Relaxed surfaces of Cd4SeTe3 (I-42m)

Miller indices refer to the conventional cell with roughly a = 6.4 Å, c = 12.8 Å. A slab's termination, or an adsorbate's site, needn't be the most stable one. Unless it was free, the lattice is the bulk crystal's, which may come from another functional.

A (110) slab (12 Cd, 3 Se and 9 Te atoms), relaxed in r2SCAN+rVV10 with the first 8 atoms held:
24
Lattice="7.8484 0 0 -2.6048 7.4036 0 0 0 25.8211" pbc="T T F"
Cd 3.882 2.809 11.726
Te 3.924 0 11.827
Te -1.302 3.702 11.827
Cd -1.344 6.511 11.927
Se 0 0 14.095
Cd -0.008 2.661 14.095
Te 2.622 3.702 14.095
Cd 2.73 6.527 14.095
Te -1.222 3.622 7.043
Te 1.421 7.354 7.043
Cd -0.953 6.234 7.87
Cd 4.239 2.556 7.956
Cd 0.031 2.886 9.438
Cd 2.532 6.417 9.438
Te 7.778 0.05 9.643
Se 2.577 3.733 9.592
Te 3.888 0.021 16.341
Te 6.514 3.729 16.341
Cd -1.418 6.563 16.348
Cd 3.848 2.833 16.523
Cd 0.451 2.55 18.098
Cd 2.988 6.132 18.098
Se 2.708 3.641 18.748
Te -2.465 7.305 18.847

A (102) slab (20 Cd, 5 Se and 15 Te atoms), relaxed in r2SCAN+rVV10:
40
Lattice="6.4152 0 0 0 18.1301 0 0 0 23.6258" pbc="T T F"
Te 3.221 2.191 7.008
Te 3.293 6.871 7.025
Te 3.242 15.876 7.015
Se 3.255 11.324 7.226
Cd 1.995 4.553 7.767
Cd 1.984 9.158 7.854
Cd 2.063 13.526 7.861
Cd 1.837 18.092 7.901
Cd 4.723 2.158 9.378
Cd 4.678 15.957 9.42
Te 6.271 4.531 9.523
Cd 4.561 6.797 9.528
Cd 4.613 11.344 9.474
Te 6.279 13.622 9.543
Te 6.276 9.058 9.617
Se 6.268 18.111 9.582
Cd 1.41 0.003 11.746
Te 3.122 2.259 11.734
Cd 1.562 4.62 11.761
Se 3.122 6.795 11.813
Te 3.117 15.86 11.813
Cd 1.562 8.97 11.865
Te 3.122 11.332 11.892
Cd 1.41 13.587 11.88
Te 6.276 4.532 14.009
Se 6.268 13.609 14.044
Cd 4.561 6.793 14.098
Te 6.271 9.059 14.103
Te 6.279 18.098 14.083
Cd 4.613 2.246 14.152
Cd 4.723 11.432 14.248
Cd 4.678 15.763 14.206
Cd 1.837 13.629 15.724
Cd 2.063 0.064 15.765
Cd 1.984 4.432 15.772
Cd 1.995 9.037 15.859
Se 3.255 2.267 16.4
Te 3.293 6.719 16.6
Te 3.221 11.399 16.618
Te 3.242 15.844 16.611

A (001) slab (8 Cd, 2 Se and 6 Te atoms), relaxed in r2SCAN+rVV10 with the first 6 atoms held:
16
Lattice="6.4152 0 0 0 6.4152 0 0 0 27.1895" pbc="T T F"
Te 3.208 0 11.937
Te 0 3.208 11.937
Cd 4.74 1.675 13.595
Cd 1.675 4.74 13.595
Te 0 0 15.139
Se 3.208 3.208 15.139
Cd 4.851 1.564 8.587
Te 2.992 3.423 8.576
Se 0.175 6.24 8.734
Cd 1.566 1.558 10.252
Cd 4.857 4.849 10.252
Cd 1.666 1.676 16.709
Cd 4.739 4.749 16.709
Te 3.461 0.252 18.414
Te 6.163 2.955 18.414
Cd 1.528 4.888 18.488

A (103) slab (24 Cd, 6 Se and 18 Te atoms), relaxed in r2SCAN+rVV10 with the first 18 atoms held:
48
Lattice="11.9961 0 0 3.4306 12.3632 0 0 0 25.0435" pbc="T T F"
Te 9.418 4.044 10.744
Te 11.133 10.226 10.744
Cd 12.056 4.903 11.197
Cd 13.771 11.084 11.197
Se 1.704 2.856 11.633
Se 3.42 9.037 11.633
Cd 4.168 3.763 12.07
Cd 5.883 9.944 12.07
Te 5.987 1.667 12.522
Te 7.702 7.849 12.522
Cd 8.549 2.695 13.053
Cd 10.265 8.876 13.053
Te 10.27 0.479 13.41
Te 11.985 6.661 13.41
Cd 0.89 1.491 13.768
Cd 2.605 7.673 13.768
Te 4.272 5.472 14.299
Te 5.987 11.654 14.299
Te 2.37 2.719 6.933
Se 6.747 1.224 8.023
Se 8.658 7.389 8.007
Cd 4.762 2.885 8.088
Te 12.857 6.062 8.715
Cd 7.653 9.507 8.75
Te 11.069 0.013 8.816
Cd 9.014 1.8 9.102
Cd 1.271 1.708 9.184
Cd 10.967 7.964 9.154
Te 5.133 5.2 9.789
Te 6.617 11.629 9.901
Cd 3.054 7.048 9.988
Cd 5.924 0.058 10.211
Cd 7.713 6.193 10.209
Cd 5.238 0.242 14.824
Cd 6.922 6.313 14.798
Cd 11.173 4.631 15.135
Se 10.51 10.625 15.052
Se 8.563 4.26 15.21
Cd 13.256 11.58 15.946
Cd 3.357 3.462 15.984
Cd 4.965 9.682 15.995
Te 14.348 9.009 16.226
Te 12.727 2.756 16.321
Cd 8.771 9.359 16.262
Cd 7.827 2.267 16.889
Te 5.115 1.72 17.185
Te 6.793 7.894 17.191
Te 9.596 0.731 18.165
